Relaxed surfaces of Y2Se (R-3m)

Miller indices refer to the conventional cell with roughly a = 3.9 Å, c = 19.3 Å. A slab's termination, or an adsorbate's site, needn't be the most stable one. Unless it was free, the lattice is the bulk crystal's, which may come from another functional.

A (10-14) slab (4 Se and 8 Y atoms), relaxed in r2SCAN:
12
Lattice="3.879 0 0 0 7.8699 0 0 0 23.7511" pbc="T T F"
Se 1.94 2.159 7.397
Y 0 4.177 7.828
Y 0 0.101 8.017
Y 1.94 6.083 10.336
Y 1.94 1.877 10.398
Se 0 3.956 10.583
Se 1.94 6.047 13.168
Y 0 0.257 13.354
Y 0 3.921 13.415
Y 1.94 2.033 15.734
Y 1.94 5.826 15.923
Se 0 7.844 16.354

A (0001) slab (2 Se and 4 Y atoms), relaxed in r2SCAN:
6
Lattice="3.879 0 0 -1.9395 3.3593 0 0 0 25.2955" pbc="T T F"
Y 0 0 7.71
Se 0 2.24 9.42
Y 1.94 1.12 11.185
Y 0 2.24 14.11
Se 1.94 1.12 15.875
Y 0 0 17.586

A (10-11) slab (4 Se and 8 Y atoms), relaxed in r2SCAN:
12
Lattice="3.879 0 0 -1.9395 6.567 0 0 0 26.8362" pbc="T T F"
Y 0 4.513 8.11
Se 1.94 6.555 8.216
Y 1.94 1.768 9.268
Y 1.94 5.205 10.921
Se 1.94 0.541 11.793
Y 0 2.487 12.529
Y 0 5.798 14.307
Se 0 1.177 15.043
Y 1.94 3.08 15.916
Y 1.94 6.518 17.568
Se 1.94 1.731 18.621
Y 0 3.772 18.727

A (10-17) slab (5 Se and 10 Y atoms), relaxed in r2SCAN:
15
Lattice="3.879 0 0 -1.9395 10.1643 0 0 0 25.1469" pbc="T T F"
Y 0 9.269 7.896
Se 1.94 7.264 7.968
Y 0 5.473 9.096
Y 0 1.72 9.821
Se 0 9.923 10.547
Y 1.94 7.854 10.947
Y 1.94 4.365 11.867
Se 0 2.392 12.573
Y 1.94 0.42 13.28
Y 0 7.096 14.2
Se 1.94 5.026 14.599
Y 0 3.065 15.326
Y 1.94 9.476 16.051
Se 0 7.685 17.179
Y 1.94 5.68 17.251
